Relaxed surfaces of V5O6 (P-1)

Miller indices refer to the conventional cell with roughly a = 5.1 Å, b = 5.2 Å, c = 9.4 Å, alpha = 101.1°, beta = 99.7°, gamma = 109.0°. A slab's termination, or an adsorbate's site, needn't be the most stable one. Unless it was free, the lattice is the bulk crystal's, which may come from another functional.

A (1-10) slab (36 O and 30 V atoms), relaxed in r2SCAN:
66
Lattice="5.9684 0 0 -2.9117 8.8982 0 0 0 25.1568" pbc="T T F"
O 0.88 6.615 7.056
O -2.09 6.645 7.234
O 3.667 0.524 7.328
V 2.35 2.184 7.315
O 1.004 3.799 7.287
O 3.727 3.815 7.344
V -0.568 5.074 7.404
V 2.316 5.278 7.414
V 2.337 8.127 7.415
O 0.912 0.574 7.509
V -0.56 7.978 7.533
O 2.335 2.177 9.335
V 3.796 0.675 9.431
O -0.681 2.176 9.421
V 3.821 3.548 9.385
V 0.859 3.679 9.39
O -0.753 5.028 9.439
O 2.471 5.045 9.428
V -2.114 6.607 9.354
O 2.446 8.178 9.438
V 0.787 0.813 9.485
O -0.713 8.189 9.468
O -2.108 6.608 11.411
O 0.768 0.592 11.528
V -0.601 2.152 11.475
O 0.762 3.748 11.52
O 3.985 3.715 11.505
V -0.635 5.227 11.548
V 2.368 8.002 11.506
V -0.58 8.077 11.547
O 3.887 0.613 11.563
V 2.386 5.08 11.552
O 0.877 6.573 11.634
O -0.642 2.173 13.524
V 0.814 0.669 13.61
V 0.87 3.518 13.61
V 3.817 3.665 13.605
O -0.527 4.998 13.637
O 2.316 8.133 13.595
O -0.534 8.153 13.629
V 3.835 0.743 13.652
O 2.343 2.137 13.747
O 2.218 5.031 13.653
V 0.835 6.593 13.683
O 0.947 0.557 15.689
O 3.757 0.567 15.719
O 0.988 3.717 15.719
O 3.733 3.701 15.73
O 0.915 6.57 15.736
V -0.553 7.933 15.672
V 2.407 8.07 15.727
V 2.349 2.138 15.804
V -0.623 5.067 15.767
V 2.382 5.198 15.773
O -2.101 6.568 15.823
V 0.795 0.768 17.625
O -0.678 8.172 17.648
V 3.866 0.62 17.742
V 3.887 3.467 17.744
V 0.802 3.672 17.754
O 2.476 4.93 17.813
V -2.116 6.561 17.843
O 2.536 8.222 17.831
O 2.324 2.101 17.924
O -0.77 4.947 17.87
O -0.646 2.131 18.101

A (1-10) slab (36 O and 30 V atoms), relaxed in r2SCAN:
66
Lattice="5.9684 0 0 -2.9117 8.8982 0 0 0 25.2498" pbc="T T F"
O 2.325 2.184 7.124
O -0.661 2.146 7.274
O -0.811 5.009 7.392
O 2.484 5 7.359
O -0.754 8.256 7.38
V 3.733 0.673 7.502
V 3.77 3.507 7.469
V 0.864 3.741 7.45
V -2.14 6.614 7.471
O 2.47 8.233 7.471
V 0.865 0.82 7.56
V -0.64 2.165 9.387
V -0.625 5.228 9.449
V 2.405 7.965 9.433
O 0.747 0.597 9.506
O 3.919 0.572 9.548
O 0.745 3.743 9.487
O 3.975 3.735 9.477
V 2.369 5.085 9.452
O -2.091 6.604 9.472
V -0.586 8.094 9.465
O 0.872 6.587 9.601
O -0.646 2.17 11.444
O 2.292 8.161 11.539
V 0.802 0.663 11.609
V 3.812 0.764 11.634
O 2.338 2.125 11.553
V 0.875 3.506 11.576
V 3.821 3.665 11.591
O -0.511 4.986 11.563
O 2.217 5.029 11.582
V 0.841 6.59 11.647
O -0.526 8.152 11.586
V 2.434 2.107 13.602
V -0.538 7.933 13.615
V 2.473 8.034 13.64
O 0.983 0.536 13.71
O 3.801 0.545 13.663
O 1.058 3.668 13.667
O 3.786 3.711 13.686
V -0.547 5.033 13.658
V 2.4 5.192 13.673
O 0.937 6.572 13.696
O -2.048 6.527 13.805
O 2.403 2.11 15.648
O -0.644 8.125 15.701
O 2.528 8.101 15.743
V 3.861 0.604 15.784
V 0.869 0.733 15.816
O -0.603 2.093 15.776
V 3.9 3.469 15.8
V 0.906 3.612 15.797
O -0.7 4.962 15.772
O 2.529 4.954 15.762
V -2.054 6.532 15.862
V 2.41 7.877 17.689
V -0.458 8.024 17.747
O 0.805 0.464 17.778
V -0.554 2.083 17.778
V 2.411 4.956 17.799
V -0.495 5.19 17.78
O 4.029 0.441 17.868
O 0.791 3.696 17.89
O 4.086 3.688 17.857
O -2.032 6.551 17.975
O 0.95 6.513 18.125

A (112) slab (60 O and 50 V atoms), relaxed in r2SCAN:
110
Lattice="8.3652 0 0 0.2229 12.5692 0 0 0 23.3394" pbc="T T F"
O 1.033 2.1 7.193
O 3.378 8.332 7.188
O 7.318 0.176 7.378
O 3.022 4.109 7.412
O 7.35 4.104 7.407
O 5.377 10.472 7.387
V 0.996 0.042 7.541
O 5.24 1.849 7.461
V 3.151 2.087 7.549
V 1.022 4.087 7.511
V 7.414 6.102 7.501
O 1.138 6.224 7.478
V 3.334 6.201 7.507
O 5.409 6.42 7.55
O 7.469 8.143 7.539
V 1.229 8.359 7.481
V 5.405 8.47 7.537
O 1.385 10.445 7.464
V 7.351 2.137 7.607
V 3.372 10.276 7.577
O 3.375 12.481 7.585
V 5.54 12.451 7.557
V 5.172 2.098 9.527
V 3.261 4.068 9.456
V 7.406 4.135 9.52
O 1.176 4.304 9.542
O 7.435 6.233 9.507
O 1.237 8.353 9.537
V 1.239 10.371 9.453
V 5.421 10.47 9.495
V 7.517 12.493 9.483
O 5.4 12.563 9.491
V 3.091 0.05 9.612
O 7.216 2.041 9.552
O 3.122 2.068 9.602
O 3.187 6.108 9.559
V 1.119 6.344 9.595
V 5.311 6.297 9.587
V 7.556 8.301 9.61
O 5.512 8.367 9.556
O 3.327 10.593 9.585
O 1.239 12.384 9.57
O 5.294 4.182 9.653
O 7.513 10.388 9.717
O 3.225 4.121 11.549
O 1.201 10.481 11.506
V 7.386 1.941 11.623
V 1.108 4.156 11.625
V 5.385 8.248 11.593
O 5.4 10.265 11.6
O 7.502 12.504 11.629
V 3.173 2.014 11.713
O 5.304 2.187 11.687
O 7.343 3.984 11.651
V 5.261 4.229 11.715
V 3.32 6.184 11.678
O 5.368 6.235 11.71
O 1.287 6.254 11.674
V 1.204 8.38 11.668
O 7.47 8.475 11.739
V 3.301 10.36 11.672
V 7.485 10.492 11.746
O 3.217 12.486 11.664
V 1.185 12.556 11.66
O 1.057 2.049 11.789
O 3.304 8.259 11.835
O 5.357 8.351 13.622
O 7.353 1.989 13.685
O 1.16 4.102 13.737
V 1.19 6.121 13.727
V 5.314 10.439 13.73
V 3.385 12.395 13.743
O 1.095 0.063 13.779
O 3.106 1.866 13.796
V 5.241 2.036 13.817
O 5.431 4.13 13.786
V 7.475 4.073 13.811
O 7.469 6.177 13.848
O 3.265 6.354 13.769
O 1.179 8.147 13.755
V 7.449 8.27 13.844
O 3.268 10.384 13.804
O 7.358 10.373 13.783
V 7.559 12.443 13.751
O 5.435 12.507 13.832
V 1.02 2.102 13.881
V 5.352 6.246 13.856
V 3.267 8.366 13.888
V 5.295 4.034 15.731
V 5.232 0.07 15.838
V 3.26 2.085 15.827
V 1.13 4.085 15.79
V 3.287 6.131 15.796
O 1.131 6.259 15.754
V 7.33 6.289 15.782
V 1.133 8.466 15.763
V 7.465 10.27 15.802
O 5.401 10.598 15.801
O 7.46 12.321 15.789
V 1.17 12.54 15.832
O 1.259 2.063 15.926
O 5.297 2.068 15.931
O 7.407 4.321 15.877
O 3.12 8.295 15.878
V 3.275 10.382 15.86
O 3.367 12.518 15.861
O 5.329 5.995 15.961
O 7.494 8.268 15.951
O 3.249 4.074 16.145
O 1.125 10.409 16.152

A (1-10) slab (108 O and 90 V atoms), relaxed in r2SCAN:
198
Lattice="9.4086 0 0 3.5915 16.9339 0 0 0 25.2498" pbc="T T F"
O 1.072 3.943 6.284
O 8.543 9.586 6.285
O 6.602 15.232 6.285
O 2.008 1.109 6.436
O 9.477 6.753 6.435
O 7.537 12.401 6.437
O 7.755 3.182 6.543
O 3.79 4.706 6.52
O 5.817 8.827 6.546
O 11.257 10.351 6.522
O 3.875 14.473 6.542
O 9.32 15.997 6.519
O 8.779 0.126 6.633
V 4.01 0.181 6.614
O 4.664 2.179 6.557
V 2.794 3.007 6.632
V 5.753 3.958 6.634
V 2.071 5.825 6.614
O 6.84 5.771 6.633
O 2.725 7.823 6.556
V 10.264 8.649 6.632
V 3.812 9.603 6.634
O 4.901 11.414 6.634
V 9.539 11.474 6.614
O 10.195 13.471 6.555
V 8.325 14.298 6.631
V 11.282 15.25 6.633
V 9.511 2.117 6.663
V 8.717 4.88 6.722
V 7.573 7.763 6.663
V 6.779 10.526 6.722
V 5.629 13.408 6.664
V 4.838 16.17 6.722
V 2.028 1.097 8.549
V 9.498 6.742 8.548
V 7.559 12.385 8.549
V 8.502 0.099 8.596
O 3.97 0.3 8.649
V 4.93 2.078 8.613
O 3.073 2.887 8.64
V 7.653 2.972 8.627
O 5.755 3.912 8.637
V 3.828 4.844 8.614
V 6.565 5.745 8.595
O 2.031 5.945 8.65
V 2.992 7.722 8.613
O 10.545 8.532 8.64
V 5.712 8.616 8.629
O 3.816 9.557 8.637
V 11.298 10.491 8.615
V 4.626 11.389 8.595
V 10.461 13.365 8.612
O 8.604 14.174 8.639
V 3.776 14.262 8.627
O 11.285 15.199 8.635
V 9.359 16.133 8.614
O 9.471 1.912 8.71
O 8.466 4.92 8.668
O 7.532 7.558 8.71
O 6.527 10.563 8.669
O 9.501 11.587 8.65
O 5.595 13.201 8.711
O 4.587 16.21 8.669
O 6.702 1.103 8.764
O 4.764 6.746 8.763
O 2.826 12.392 8.763
O 2.03 1.104 10.607
O 9.5 6.749 10.606
O 7.561 12.392 10.606
V 3.787 0.1 10.738
O 8.651 0.271 10.702
O 4.738 1.891 10.727
O 7.727 2.934 10.749
O 1.019 3.911 10.715
O 3.725 4.97 10.744
V 1.849 5.744 10.738
O 6.712 5.916 10.702
O 2.799 7.535 10.727
O 5.788 8.578 10.75
O 8.489 9.556 10.715
O 11.195 10.615 10.745
V 9.318 11.389 10.739
O 4.774 11.561 10.702
O 10.269 13.179 10.726
O 3.85 14.223 10.749
O 6.55 15.201 10.715
O 9.256 16.259 10.744
V 6.694 1.133 10.81
V 9.618 2.075 10.796
V 2.956 3.008 10.754
V 8.546 4.889 10.772
V 4.756 6.777 10.81
V 7.679 7.72 10.797
V 10.427 8.653 10.754
V 6.608 10.533 10.772
V 2.817 12.422 10.81
V 5.741 13.364 10.796
V 8.488 14.297 10.753
V 4.669 16.178 10.771
V 8.588 0.059 12.802
V 4.769 1.94 12.821
O 9.408 2.014 12.825
V 7.516 2.873 12.778
O 2.988 3.058 12.848
V 1.032 3.815 12.764
V 3.938 4.849 12.836
O 2.062 5.623 12.83
V 6.65 5.704 12.802
V 2.83 7.584 12.821
O 7.469 7.659 12.825
V 5.578 8.517 12.778
O 10.458 8.702 12.848
V 8.502 9.46 12.765
V 11.409 10.493 12.836
V 4.711 11.349 12.803
O 9.532 11.268 12.83
V 10.3 13.229 12.82
O 5.53 13.304 12.825
V 3.639 14.163 12.778
O 8.519 14.347 12.847
V 6.563 15.104 12.764
V 9.47 16.137 12.835
O 7.593 16.912 12.83
O 6.707 1.037 12.859
O 8.484 4.677 12.872
O 4.768 6.681 12.859
O 6.545 10.321 12.873
O 2.83 12.326 12.859
O 4.606 15.966 12.872
O 5.696 3.845 12.968
O 3.757 9.489 12.968
O 11.227 15.134 12.967
O 1.023 3.845 14.811
O 8.493 9.49 14.811
O 6.555 15.135 14.811
O 8.669 0.028 14.905
O 1.972 1.038 14.938
V 9.482 1.976 14.947
O 4.653 2.062 14.935
O 7.663 3.036 14.863
O 3.756 4.649 14.925
O 6.73 5.673 14.905
O 9.442 6.681 14.938
V 7.544 7.621 14.946
O 2.713 7.706 14.935
O 5.725 8.681 14.864
O 11.226 10.293 14.925
O 4.791 11.318 14.906
O 7.502 12.326 14.938
V 5.605 13.265 14.947
O 10.184 13.351 14.935
O 3.785 14.326 14.864
O 9.287 15.938 14.924
V 3.898 0.103 14.959
V 2.796 2.871 14.962
V 5.698 3.852 15.025
V 8.632 4.848 14.979
V 1.959 5.747 14.96
V 10.266 8.515 14.962
V 3.759 9.496 15.026
V 6.693 10.493 14.979
V 9.429 11.393 14.96
V 8.327 14.16 14.962
V 11.229 15.14 15.025
V 4.754 16.138 14.978
V 8.419 0.067 16.851
V 1.976 0.988 16.941
V 4.933 1.94 16.943
V 7.627 2.829 16.91
O 8.357 4.822 16.94
V 6.48 5.711 16.852
V 9.445 6.633 16.94
V 2.994 7.586 16.943
V 5.686 8.474 16.911
O 6.418 10.466 16.941
V 4.541 11.356 16.852
V 7.506 12.278 16.941
V 10.464 13.23 16.943
V 3.748 14.118 16.91
O 4.479 16.111 16.94
O 9.382 1.764 17.031
O 3.063 2.767 17.019
V 3.718 4.765 16.96
O 7.442 7.409 17.03
O 10.532 8.413 17.019
V 11.187 10.41 16.961
O 5.503 13.054 17.03
O 8.593 14.057 17.018
V 9.248 16.054 16.96
O 3.938 0.24 17.053
O 5.72 3.837 17.138
O 2 5.886 17.054
O 3.781 9.483 17.139
O 9.469 11.53 17.054
O 11.251 15.127 17.138
O 6.655 1.005 17.289
O 4.716 6.65 17.289
O 2.777 12.294 17.289
